Relaxed surfaces of MnSn3O8 (Pmmm)

Miller indices refer to the conventional cell with roughly a = 6.6 Å, b = 19.7 Å, c = 6.3 Å. A slab's termination, or an adsorbate's site, needn't be the most stable one. Unless it was free, the lattice is the bulk crystal's, which may come from another functional.

A (100) slab (12 Mn, 96 O and 36 Sn atoms, net moment 36 μB), relaxed in r2SCAN+rVV10 with the first 60 atoms held:
144
Lattice="6.2552 0 0 0 19.7258 0 0 0 26.9086" pbc="T T F"
Mn 0 0 11.803
Sn 3.128 0 11.803
O 1.447 1.223 11.803
O 4.808 1.223 11.803
Sn 1.563 3.277 11.803
Sn 4.692 3.277 11.803
O 1.669 5.329 11.803
O 4.586 5.329 11.803
Sn 0 6.568 11.803
Mn 3.128 6.567 11.803
O 1.67 7.803 11.803
O 4.586 7.803 11.803
Sn 1.608 9.863 11.803
Sn 4.647 9.863 11.803
O 1.67 11.923 11.803
O 4.586 11.923 11.803
Sn 0 13.157 11.803
Mn 3.128 13.159 11.803
O 1.669 14.396 11.803
O 4.586 14.396 11.803
Sn 1.563 16.449 11.803
Sn 4.692 16.449 11.803
O 1.447 18.503 11.803
O 4.808 18.503 11.803
O 3.128 3.148 13.085
O 0 3.367 13.089
O 0 9.863 13.072
O 0 16.358 13.089
O 3.128 16.578 13.085
O 3.128 9.863 13.177
O 3.128 6.534 13.732
O 3.128 13.192 13.732
O 0 6.616 13.821
O 0 13.11 13.821
O 0 0 13.857
O 3.128 0 13.901
Mn 1.548 0 15.098
Mn 4.707 0 15.098
O 1.544 1.875 15.098
O 4.711 1.875 15.098
Sn 0 3.208 15.098
Sn 3.128 3.171 15.098
O 1.582 4.515 15.098
O 4.674 4.515 15.098
Sn 1.597 6.57 15.098
Sn 4.658 6.57 15.098
O 1.667 8.627 15.098
O 4.589 8.627 15.098
Sn 0 9.863 15.098
Mn 3.128 9.863 15.098
O 1.667 11.099 15.098
O 4.589 11.099 15.098
Sn 1.597 13.156 15.098
Sn 4.658 13.156 15.098
O 1.582 15.211 15.098
O 4.674 15.211 15.098
Sn 0 16.518 15.098
Sn 3.128 16.555 15.098
O 1.544 17.851 15.098
O 4.711 17.851 15.098
O 3.128 6.486 7.183
O 0 6.753 7.19
O 0 12.973 7.19
O 3.128 13.24 7.183
O 3.128 0 7.446
O 0 0 7.516
O 1.54 4.419 8.188
O 4.715 4.419 8.188
O 1.54 15.307 8.188
O 4.715 15.307 8.188
O 1.577 1.9 8.363
O 4.678 1.9 8.363
Sn 1.575 6.568 8.377
Sn 4.681 6.568 8.377
O 1.677 8.675 8.409
O 4.578 8.675 8.409
O 1.677 11.051 8.409
O 4.578 11.051 8.409
Sn 1.575 13.158 8.377
Sn 4.681 13.158 8.377
O 1.577 17.826 8.363
O 4.678 17.826 8.363
Mn 1.581 0 8.519
Mn 4.674 0 8.519
Sn 0 3.142 8.519
Sn 3.128 3.201 8.501
Sn 0 9.863 8.533
Sn 3.128 16.525 8.501
Sn 0 16.583 8.519
Mn 3.128 9.863 8.633
O 3.128 0 9.763
O 0 6.52 9.777
O 0 13.206 9.777
O 0 0 9.879
O 3.128 6.498 9.869
O 3.128 13.228 9.869
O 3.128 9.863 10.42
O 3.128 3.203 10.482
O 0 3.373 10.485
O 0 9.863 10.524
O 0 16.353 10.485
O 3.128 16.523 10.482
O 3.128 0 16.244
O 0 0 16.301
O 0 6.583 16.38
O 0 13.143 16.38
O 3.128 6.531 16.472
O 3.128 13.195 16.472
O 3.128 9.863 16.992
O 3.128 3.201 17.13
O 0 3.341 17.13
O 0 9.863 17.104
O 0 16.385 17.13
O 3.128 16.525 17.13
Mn 0 0 18.11
Sn 3.128 0 18.241
Mn 3.128 6.582 18.273
Mn 3.128 13.143 18.273
O 1.435 1.178 18.403
O 4.82 1.178 18.403
Sn 0 6.511 18.372
Sn 0 13.215 18.372
O 1.435 18.547 18.403
O 4.82 18.547 18.403
O 1.711 5.373 18.534
O 4.544 5.373 18.534
O 1.647 7.748 18.485
O 4.609 7.748 18.485
Sn 1.581 9.863 18.495
Sn 4.674 9.863 18.495
O 1.647 11.978 18.485
O 4.609 11.978 18.485
O 1.711 14.353 18.534
O 4.544 14.353 18.534
Sn 1.567 3.263 18.559
Sn 4.688 3.263 18.559
Sn 1.567 16.462 18.559
Sn 4.688 16.462 18.559
O 3.128 2.996 19.75
O 0 3.523 19.745
O 0 9.863 19.69
O 3.128 9.863 19.695
O 0 16.203 19.745
O 3.128 16.73 19.75

A (110) slab (12 Mn, 96 O and 36 Sn atoms, net moment 36 μB), relaxed in r2SCAN+rVV10:
144
Lattice="6.2552 0 0 0 20.798 0 0 0 26.7834" pbc="T T F"
O 1.596 19.773 7.296
O 4.756 20.011 7.531
O 1.669 9.313 7.61
O 4.54 9.436 7.597
O 6.249 4.871 7.806
O 3.154 15.179 7.924
O 3.134 4.455 7.999
O 0.014 14.95 8.016
Sn 0.079 18.765 8.11
Sn 3.128 18.793 8.106
Sn 0.003 8.281 8.249
Sn 4.461 11.304 8.201
O 4.725 17.537 8.171
O 4.57 7.157 8.342
Mn 3.015 8.334 8.28
O 0.016 11.887 8.322
O 1.678 7.088 8.426
O 1.6 17.473 8.412
O 3.3 1.463 8.46
O 2.817 12.189 8.539
Mn 4.825 0.767 8.566
O 6.246 1.63 8.612
Sn 1.554 5.097 8.99
Sn 4.696 5.126 9.004
Sn 1.592 15.517 9.062
Sn 4.7 15.53 9.067
O 3.091 8.916 9.996
O 4.569 13.661 10.011
O 0 19.404 10.031
O 3.168 19.503 9.999
O 4.834 3.333 10.109
O 1.395 3.353 10.081
O 6.23 9.023 10.098
Sn 0.048 12.561 10.228
O 1.674 13.777 10.173
O 6.251 5.793 10.274
O 6.254 16.128 10.323
Mn 0.029 2.198 10.443
Sn 3.081 2.267 10.352
O 3.122 5.579 10.35
O 4.544 11.212 10.397
Mn 3.055 12.572 10.351
O 3.167 16.186 10.428
O 4.789 0.899 10.557
O 1.491 0.985 10.734
O 1.625 11.335 10.726
Sn 1.582 19.833 11.325
Sn 1.564 9.419 11.39
Sn 4.644 9.363 11.387
Sn 4.702 19.76 11.383
O 1.679 17.875 11.927
O 4.662 7.43 11.97
O 1.568 7.458 11.976
O 4.615 17.845 11.967
Sn 6.25 6.152 12.248
O 3.167 12.977 12.183
O 6.216 13.013 12.22
Mn 3.142 16.63 12.211
O 3.138 2.713 12.317
O 6.247 2.667 12.3
Sn 3.113 6.118 12.275
Sn 0.028 16.629 12.251
O 3.147 20.338 12.521
O 3.126 9.814 12.609
O 6.213 9.864 12.557
O 1.687 15.458 12.62
O 4.603 15.471 12.647
O 0.013 20.173 12.576
O 1.536 4.89 12.724
O 4.705 4.899 12.732
Mn 1.544 3.124 13.397
Mn 4.711 3.143 13.386
Sn 1.595 13.507 13.353
Sn 4.66 13.558 13.43
O 1.551 1.368 14.051
O 4.72 1.377 14.059
O 1.652 11.594 14.136
O 6.243 6.892 14.207
O 4.568 11.607 14.163
O 0.042 17.201 14.226
O 3.13 17.251 14.175
O 3.108 6.727 14.262
Sn 0.005 0.115 14.535
Sn 3.142 0.149 14.508
O 0.008 3.601 14.483
O 3.117 3.554 14.467
Sn 6.227 10.436 14.532
Mn 3.114 10.435 14.572
O 0.04 14.052 14.563
O 3.088 14.088 14.6
O 1.641 9.22 14.816
O 1.593 19.635 14.813
O 4.688 19.607 14.807
O 4.577 9.19 14.857
Sn 1.554 7.305 15.4
Sn 4.692 17.646 15.394
Sn 1.611 17.703 15.396
Sn 4.673 7.232 15.458
O 4.765 5.282 16.049
O 4.63 15.73 16.057
O 1.467 5.368 16.226
Mn 6.226 4.069 16.341
O 3.133 0.688 16.433
Sn 3.174 4 16.431
O 3.088 10.879 16.356
Mn 3.2 14.493 16.432
O 1.711 15.853 16.386
O 0.005 0.474 16.51
O 0.001 10.937 16.46
O 4.581 13.288 16.61
Sn 6.207 14.504 16.556
O 1.421 2.934 16.675
O 4.86 2.914 16.702
O 0.025 18.042 16.685
O 3.087 7.562 16.784
O 0 7.661 16.753
O 1.687 13.405 16.772
O 3.165 18.149 16.787
Sn 1.555 11.535 17.717
Sn 4.663 11.548 17.721
Sn 1.559 1.141 17.779
Sn 4.701 1.17 17.793
O 0.009 4.637 18.171
Mn 1.43 5.5 18.217
O 3.438 14.876 18.244
O 2.955 4.804 18.323
O 4.655 9.592 18.372
O 1.685 19.908 18.442
O 4.578 19.977 18.358
O 6.239 15.178 18.461
Mn 3.24 18.732 18.504
Sn 6.252 18.784 18.534
O 1.531 9.528 18.613
Sn 1.795 15.761 18.583
Sn 3.127 8.272 18.677
Sn 6.176 8.3 18.673
O 3.121 1.812 18.785
O 6.242 12.115 18.767
O 3.101 11.886 18.859
O 0.006 1.396 18.977
O 1.715 17.629 19.186
O 4.586 17.752 19.174
O 1.5 7.054 19.253
O 4.659 7.292 19.487

A (010) slab (6 Mn, 48 O and 18 Sn atoms, net moment 18 μB), relaxed in r2SCAN+rVV10 with the first 44 atoms held:
72
Lattice="6.2552 0 0 0 6.5915 0 0 0 33.1817" pbc="T T F"
O 0 2.019 11.623
O 0 4.573 11.623
Sn 0 0 11.67
Mn 3.128 0 11.672
O 3.128 1.929 11.705
Sn 1.597 3.296 11.668
Sn 4.658 3.296 11.668
O 3.128 4.663 11.705
O 1.669 0 12.909
O 4.586 0 12.909
O 1.582 3.296 13.724
O 4.674 3.296 13.724
O 0 1.286 14.871
O 0 5.305 14.871
Sn 1.563 0 14.961
Sn 4.692 0 14.961
Sn 0 3.296 15.031
O 3.128 1.282 15.091
Sn 3.128 3.296 15.067
O 3.128 5.309 15.091
O 1.544 3.296 16.363
O 4.711 3.296 16.363
O 1.447 0 17.016
O 4.808 0 17.016
Mn 0 0 18.239
Sn 3.128 0 18.239
O 0 2.055 18.239
O 3.128 2.099 18.239
Mn 1.548 3.296 18.239
Mn 4.707 3.296 18.239
O 0 4.537 18.239
O 3.128 4.493 18.239
O 1.447 0 19.461
O 4.808 0 19.461
O 1.544 3.296 20.114
O 4.711 3.296 20.114
O 3.128 1.282 21.387
Sn 0 3.296 21.447
Sn 3.128 3.296 21.41
O 3.128 5.309 21.387
Sn 1.563 0 21.516
Sn 4.692 0 21.516
O 0 1.286 21.606
O 0 5.305 21.606
O 1.703 3.296 7.141
O 4.553 3.296 7.141
O 3.128 1.296 8.148
O 3.128 5.295 8.148
O 0 1.229 8.187
Mn 3.128 3.296 8.21
O 0 5.362 8.187
Sn 0 3.296 8.287
Sn 1.599 0 8.442
Sn 4.656 0 8.442
O 1.624 3.296 9.615
O 4.631 3.296 9.615
O 1.663 0 10.431
O 4.592 0 10.431
O 1.583 3.296 22.764
O 4.672 3.296 22.764
O 1.626 0 23.567
O 4.629 0 23.567
Sn 1.586 3.296 24.751
Sn 4.669 3.296 24.751
Sn 0 0 24.901
Mn 3.128 0 24.968
O 3.128 2.003 25.002
O 3.128 4.589 25.002
O 0 2.063 25.051
O 0 4.529 25.051
O 1.71 0 26.042
O 4.545 0 26.042

A (120) slab (12 Mn, 96 O and 36 Sn atoms, net moment 36 μB), relaxed in r2SCAN+rVV10 with the first 72 atoms held:
144
Lattice="6.2552 0 0 0 23.7255 0 0 0 28.4271" pbc="T T F"
O 0 12.129 11.789
O 3.128 12.154 11.825
O 1.544 14.378 11.779
O 4.711 14.378 11.779
Sn 1.563 8.263 11.901
Sn 4.692 8.263 11.901
Sn 0 20.111 11.911
Mn 3.128 20.11 11.912
O 1.667 1.984 12.134
O 4.589 1.984 12.134
O 0 4.365 12.078
O 3.128 4.484 12.107
O 0 16.735 12.62
O 1.669 19.081 12.599
O 4.586 19.081 12.599
O 3.128 16.555 12.745
Sn 0 0.956 12.821
Mn 3.128 0.956 12.821
Mn 1.548 12.819 12.821
Mn 4.707 12.819 12.821
O 3.128 9.083 12.896
O 1.669 6.557 13.042
O 4.586 6.557 13.042
O 0 8.903 13.021
O 3.128 21.154 13.534
O 1.667 23.654 13.507
O 4.589 23.654 13.507
O 0 21.272 13.563
Sn 0 5.526 13.73
Mn 3.128 5.528 13.729
Sn 1.563 17.375 13.74
Sn 4.692 17.375 13.74
O 3.128 13.484 13.816
O 1.544 11.26 13.863
O 4.711 11.26 13.863
O 0 13.509 13.852
O 3.128 2.024 14.418
O 1.67 4.5 14.416
O 4.586 4.5 14.416
O 0 2.082 14.505
Sn 0 10.152 14.603
Sn 3.128 10.182 14.583
Sn 1.597 21.944 14.65
Sn 4.658 21.944 14.65
O 0 18.165 14.759
O 1.447 15.667 14.881
O 4.808 15.667 14.881
O 3.128 17.98 14.878
O 3.128 6.627 15.315
O 1.582 9.065 15.329
O 4.674 9.065 15.329
O 0 6.609 15.435
Sn 1.608 2.787 15.561
Sn 4.647 2.787 15.561
Mn 0 14.65 15.561
Sn 3.128 14.65 15.561
O 0 22.692 15.687
O 1.582 20.235 15.792
O 4.674 20.235 15.792
O 3.128 22.673 15.807
O 3.128 11.32 16.244
O 1.447 13.634 16.24
O 4.808 13.634 16.24
O 0 11.136 16.362
Sn 1.597 7.356 16.471
Sn 4.658 7.356 16.471
Sn 0 19.149 16.518
Sn 3.128 19.118 16.539
O 0 3.493 16.616
O 1.67 1.075 16.705
O 4.586 1.075 16.705
O 3.128 3.551 16.703
O 3.128 13.162 6.934
O 0 13.269 6.886
Sn 1.556 13.552 8.083
Sn 4.699 13.552 8.083
O 3.128 22.571 8.817
O 0 22.466 8.854
O 3.128 14.328 9.225
O 0 14.356 9.217
O 1.499 11.855 9.251
O 4.756 11.855 9.251
O 0 3.164 9.842
O 3.128 3.376 9.759
Sn 1.576 22.787 10.012
Sn 4.679 22.787 10.012
Sn 3.128 10.993 10.228
Mn 0 11.15 10.279
O 1.577 16.577 10.285
O 4.679 16.577 10.285
O 3.128 7.905 10.674
O 1.387 10.04 10.775
O 4.868 10.04 10.775
O 0 7.431 10.915
Sn 0 15.531 10.916
Sn 3.128 15.505 10.936
Sn 1.58 3.639 10.962
Sn 4.675 3.639 10.962
O 1.619 20.956 10.986
O 4.636 20.956 10.986
O 0 23.519 11.169
O 3.128 23.612 11.199
O 0 15.851 17.093
O 3.128 15.925 17.173
Sn 0 0.031 17.421
Sn 1.558 11.936 17.402
Sn 4.697 11.936 17.402
O 1.554 18.308 17.474
O 4.702 18.308 17.474
Mn 3.128 23.703 17.47
O 0 8.024 17.564
O 3.128 8.147 17.589
O 1.634 5.734 17.765
O 4.621 5.734 17.765
O 1.719 22.74 18.058
O 4.536 22.74 18.058
Sn 0 4.599 18.259
Mn 3.128 4.627 18.32
Mn 1.568 16.478 18.28
Mn 4.688 16.478 18.28
O 3.128 12.717 18.463
O 1.633 10.292 18.618
O 4.622 10.292 18.618
O 0 12.588 18.568
O 3.128 1.1 19.058
O 0 1.155 19.105
O 0 17.041 19.125
O 1.617 3.75 19.202
O 4.638 3.75 19.202
Sn 0 9.143 19.224
Mn 3.128 9.076 19.172
O 3.128 17.039 19.191
O 1.559 14.951 19.289
O 4.696 14.951 19.289
O 1.719 8.305 19.99
O 4.536 8.305 19.99
Sn 0 13.857 20.133
Sn 3.128 13.863 20.126
Sn 1.578 1.944 20.209
Sn 4.677 1.944 20.209
O 1.568 13.218 21.166
O 4.687 13.218 21.166
O 3.128 2.184 21.413
O 0 2.295 21.368
